Relaxed structures from a DFT study of the reaction BH3 → BH2* + H* (dissociative adsorption) on bare Ir(111)

They can include metastable forms and reference structures, such as a clean host or a free molecule. Learned potentials proposed many of the starting structures, and made any amorphous part.

A slab (BH3Ir64), relaxed in r2SCAN+rVV10 with the first 32 atoms held:
68
Lattice="10.8437 0 0 -5.4218 9.3909 0 0 0 22.5" pbc="T T F"
Ir 0 1.565 6
Ir 2.711 1.565 6
Ir 5.422 1.565 6
Ir 8.133 1.565 6
Ir -1.355 3.913 6
Ir 1.355 3.913 6
Ir 4.066 3.913 6
Ir 6.777 3.913 6
Ir -2.711 6.261 6
Ir 0 6.261 6
Ir 2.711 6.261 6
Ir 5.422 6.261 6
Ir -4.066 8.608 6
Ir -1.355 8.608 6
Ir 1.355 8.608 6
Ir 4.066 8.608 6
Ir 1.355 0.783 8.213
Ir 4.066 0.783 8.213
Ir 6.777 0.783 8.213
Ir 9.488 0.783 8.213
Ir 0 3.13 8.213
Ir 2.711 3.13 8.213
Ir 5.422 3.13 8.213
Ir 8.133 3.13 8.213
Ir -1.356 5.478 8.213
Ir 1.355 5.478 8.213
Ir 4.066 5.478 8.213
Ir 6.777 5.478 8.213
Ir -2.711 7.826 8.213
Ir 0 7.826 8.213
Ir 2.711 7.826 8.213
Ir 5.422 7.826 8.213
Ir -0.001 0.014 10.406
Ir 2.707 0.012 10.407
Ir 5.418 0.002 10.388
Ir 8.131 0.002 10.387
Ir -1.347 2.346 10.408
Ir 1.355 2.348 10.377
Ir 4.053 2.346 10.407
Ir 6.775 2.346 10.388
Ir -2.71 4.695 10.379
Ir 0.007 4.688 10.407
Ir 2.7 4.69 10.406
Ir 5.413 4.694 10.38
Ir -1.355 7.045 10.387
Ir 1.353 7.043 10.388
Ir 4.062 7.046 10.391
Ir -4.069 7.052 10.38
Ir 5.439 1.563 12.565
Ir 8.117 1.563 12.565
Ir -1.392 3.934 12.558
Ir 4.103 3.933 12.559
Ir 6.778 3.917 12.562
Ir -2.714 6.258 12.562
Ir -0.007 6.274 12.565
Ir 2.717 6.277 12.566
Ir 5.427 6.258 12.563
Ir -4.066 8.566 12.559
Ir -1.344 8.595 12.565
Ir 1.355 8.609 12.569
Ir 4.056 8.594 12.566
Ir -0.045 1.54 12.657
Ir 2.757 1.538 12.657
Ir 1.355 3.965 12.655
B 1.355 2.349 14.021
H 0.248 1.707 14.424
H 2.458 1.711 14.428
H 1.359 3.623 14.428

A slab (BH3Ir64), relaxed in r2SCAN+rVV10 with the first 32 atoms held:
68
Lattice="10.8437 0 0 -5.4218 9.3909 0 0 0 22.5" pbc="T T F"
Ir 0 1.565 6
Ir 2.711 1.565 6
Ir 5.422 1.565 6
Ir 8.133 1.565 6
Ir -1.355 3.913 6
Ir 1.355 3.913 6
Ir 4.066 3.913 6
Ir 6.777 3.913 6
Ir -2.711 6.261 6
Ir 0 6.261 6
Ir 2.711 6.261 6
Ir 5.422 6.261 6
Ir -4.066 8.608 6
Ir -1.355 8.608 6
Ir 1.355 8.608 6
Ir 4.066 8.608 6
Ir 1.355 0.783 8.213
Ir 4.066 0.783 8.213
Ir 6.777 0.783 8.213
Ir 9.488 0.783 8.213
Ir 0 3.13 8.213
Ir 2.711 3.13 8.213
Ir 5.422 3.13 8.213
Ir 8.133 3.13 8.213
Ir -1.356 5.478 8.213
Ir 1.355 5.478 8.213
Ir 4.066 5.478 8.213
Ir 6.777 5.478 8.213
Ir -2.711 7.826 8.213
Ir 0 7.826 8.213
Ir 2.711 7.826 8.213
Ir 5.422 7.826 8.213
Ir 0 0.005 10.39
Ir 2.709 0.012 10.401
Ir 5.417 0.005 10.39
Ir 8.13 0.002 10.384
Ir -1.354 2.35 10.39
Ir 6.771 2.349 10.389
Ir 1.359 2.352 10.401
Ir 4.059 2.352 10.4
Ir 0.006 4.692 10.399
Ir 2.709 4.69 10.401
Ir 5.41 4.692 10.4
Ir 8.13 4.697 10.386
Ir -1.358 7.045 10.386
Ir 1.355 7.041 10.39
Ir 4.063 7.041 10.39
Ir 6.774 7.045 10.387
Ir -0.04 1.541 12.562
Ir 5.464 1.541 12.564
Ir 8.133 1.567 12.564
Ir -1.362 3.916 12.562
Ir 6.785 3.914 12.562
Ir -2.709 6.26 12.566
Ir -0.006 6.264 12.562
Ir 2.712 6.308 12.562
Ir 5.429 6.266 12.563
Ir -4.067 8.6 12.563
Ir -1.353 8.601 12.562
Ir 1.353 8.606 12.564
Ir 4.07 8.607 12.565
Ir 2.712 1.52 12.66
Ir 1.32 3.934 12.655
Ir 4.106 3.935 12.658
B 2.712 3.131 14.064
H 2.708 1.869 14.45
H 1.617 3.76 14.446
H 3.801 3.761 14.453

A slab (BH3Ir64), relaxed in r2SCAN+rVV10 with the first 32 atoms held:
68
Lattice="10.8437 0 0 -5.4218 9.3909 0 0 0 22.5" pbc="T T F"
Ir 0 1.565 6
Ir 2.711 1.565 6
Ir 5.422 1.565 6
Ir 8.133 1.565 6
Ir -1.356 3.913 6
Ir 1.356 3.913 6
Ir 4.066 3.913 6
Ir 6.777 3.913 6
Ir -2.711 6.261 6
Ir 0 6.261 6
Ir 2.711 6.261 6
Ir 5.422 6.261 6
Ir -4.066 8.608 6
Ir -1.356 8.608 6
Ir 1.356 8.608 6
Ir 4.066 8.608 6
Ir 1.356 0.783 8.214
Ir 4.066 0.783 8.214
Ir 6.777 0.783 8.214
Ir 9.488 0.783 8.214
Ir 0 3.13 8.214
Ir 2.711 3.13 8.214
Ir 5.422 3.13 8.214
Ir 8.133 3.13 8.214
Ir -1.356 5.478 8.214
Ir 1.356 5.478 8.214
Ir 4.066 5.478 8.214
Ir 6.777 5.478 8.214
Ir -2.711 7.826 8.214
Ir 0 7.826 8.214
Ir 2.711 7.826 8.214
Ir 5.422 7.826 8.214
Ir -0.003 0.009 10.381
Ir 2.712 0.002 10.388
Ir 5.419 0 10.388
Ir 8.128 0.003 10.39
Ir 6.776 2.35 10.388
Ir -1.356 2.361 10.406
Ir 1.351 2.36 10.407
Ir 4.062 2.35 10.388
Ir -2.703 4.694 10.408
Ir 0 4.696 10.378
Ir 2.698 4.693 10.408
Ir 5.42 4.694 10.388
Ir -4.065 7.043 10.379
Ir -1.349 7.036 10.407
Ir 1.344 7.038 10.406
Ir 4.058 7.042 10.381
Ir 0.001 1.523 12.559
Ir 2.722 1.552 12.565
Ir 5.421 1.566 12.57
Ir 8.122 1.552 12.566
Ir 4.083 3.91 12.566
Ir 6.761 3.912 12.566
Ir -2.746 6.282 12.558
Ir 2.748 6.281 12.56
Ir 5.423 6.265 12.562
Ir -4.069 8.606 12.563
Ir -1.363 8.623 12.566
Ir 1.361 8.624 12.566
Ir 4.07 8.606 12.563
Ir -1.4 3.887 12.655
Ir 1.402 3.886 12.658
Ir 0 6.313 12.654
B -0.002 4.697 14.023
H -1.105 4.056 14.426
H 1.105 4.056 14.425
H 0 5.966 14.432

A slab (BH3Ir64), relaxed in r2SCAN+rVV10 with the first 32 atoms held:
68
Lattice="10.8437 0 0 -5.4218 9.3909 0 0 0 22.5" pbc="T T F"
Ir 0 1.565 6
Ir 2.711 1.565 6
Ir 5.422 1.565 6
Ir 8.133 1.565 6
Ir -1.355 3.913 6
Ir 1.355 3.913 6
Ir 4.066 3.913 6
Ir 6.777 3.913 6
Ir -2.711 6.261 6
Ir 0 6.261 6
Ir 2.711 6.261 6
Ir 5.422 6.261 6
Ir -4.066 8.608 6
Ir -1.355 8.608 6
Ir 1.355 8.608 6
Ir 4.066 8.608 6
Ir 1.355 0.783 8.213
Ir 4.066 0.783 8.213
Ir 6.777 0.783 8.213
Ir 9.488 0.783 8.213
Ir 0 3.13 8.213
Ir 2.711 3.13 8.213
Ir 5.422 3.13 8.213
Ir 8.133 3.13 8.213
Ir -1.356 5.478 8.213
Ir 1.355 5.478 8.213
Ir 4.066 5.478 8.213
Ir 6.777 5.478 8.213
Ir -2.711 7.826 8.213
Ir 0 7.826 8.213
Ir 2.711 7.826 8.213
Ir 5.422 7.826 8.213
Ir 0.01 0.008 10.383
Ir 2.704 0.021 10.406
Ir 5.415 0.006 10.387
Ir 8.134 0.003 10.387
Ir 1.35 2.346 10.406
Ir 4.046 2.35 10.404
Ir 6.771 2.347 10.393
Ir -1.346 2.358 10.384
Ir -2.703 4.694 10.389
Ir 0.012 4.683 10.407
Ir 2.699 4.679 10.404
Ir 5.409 4.691 10.391
Ir -1.351 7.048 10.397
Ir 1.355 7.039 10.387
Ir 4.061 7.041 10.394
Ir -4.067 7.056 10.389
Ir -0.031 1.547 12.625
Ir 5.448 1.566 12.564
Ir 8.142 1.564 12.564
Ir -1.385 3.926 12.563
Ir 4.104 3.936 12.565
Ir 6.783 3.919 12.565
Ir -2.712 6.259 12.565
Ir -0.004 6.278 12.563
Ir 2.724 6.284 12.564
Ir 5.43 6.262 12.565
Ir -4.07 8.575 12.563
Ir -1.341 8.597 12.563
Ir 1.363 8.613 12.563
Ir 4.07 8.619 12.565
Ir 2.756 1.544 12.73
Ir 1.36 3.962 12.732
B 1.281 2.305 14.079
H 3.093 1.35 14.264
H 1.361 4.357 14.264
H 1.148 2.228 15.259

A slab (BH3Ir64), relaxed in r2SCAN+rVV10 with the first 32 atoms held:
68
Lattice="10.8437 0 0 -5.4218 9.3909 0 0 0 22.5" pbc="T T F"
Ir 0 1.565 6
Ir 2.711 1.565 6
Ir 5.422 1.565 6
Ir 8.133 1.565 6
Ir -1.355 3.913 6
Ir 1.355 3.913 6
Ir 4.066 3.913 6
Ir 6.777 3.913 6
Ir -2.711 6.261 6
Ir 0 6.261 6
Ir 2.711 6.261 6
Ir 5.422 6.261 6
Ir -4.066 8.608 6
Ir -1.355 8.608 6
Ir 1.355 8.608 6
Ir 4.066 8.608 6
Ir 1.355 0.783 8.213
Ir 4.066 0.783 8.213
Ir 6.777 0.783 8.213
Ir 9.488 0.783 8.213
Ir 0 3.13 8.213
Ir 2.711 3.13 8.213
Ir 5.422 3.13 8.213
Ir 8.133 3.13 8.213
Ir -1.356 5.478 8.213
Ir 1.355 5.478 8.213
Ir 4.066 5.478 8.213
Ir 6.777 5.478 8.213
Ir -2.711 7.826 8.213
Ir 0 7.826 8.213
Ir 2.711 7.826 8.213
Ir 5.422 7.826 8.213
Ir 0.013 0.005 10.383
Ir 2.706 0.019 10.41
Ir 5.416 0.003 10.388
Ir 8.133 0 10.387
Ir 4.047 2.347 10.405
Ir 6.77 2.344 10.391
Ir -1.345 2.355 10.387
Ir 1.351 2.351 10.406
Ir -2.706 4.694 10.386
Ir 0.005 4.687 10.4
Ir 2.706 4.682 10.386
Ir 5.41 4.691 10.389
Ir -1.349 7.045 10.398
Ir 1.352 7.038 10.389
Ir 4.058 7.04 10.396
Ir -4.064 7.054 10.389
Ir -0.034 1.539 12.631
Ir 5.444 1.561 12.564
Ir 8.14 1.558 12.565
Ir -1.406 3.911 12.558
Ir 4.101 3.931 12.564
Ir 6.777 3.915 12.563
Ir -2.718 6.257 12.564
Ir -0.007 6.269 12.607
Ir 2.742 6.277 12.561
Ir 5.43 6.26 12.564
Ir -4.069 8.573 12.564
Ir -1.335 8.589 12.564
Ir 1.364 8.613 12.565
Ir 4.072 8.614 12.565
Ir 2.747 1.548 12.736
Ir 1.366 3.939 12.677
H 0.719 5.076 13.821
B 1.283 2.361 14.069
H 3.06 1.346 14.274
H 1.141 2.365 15.253
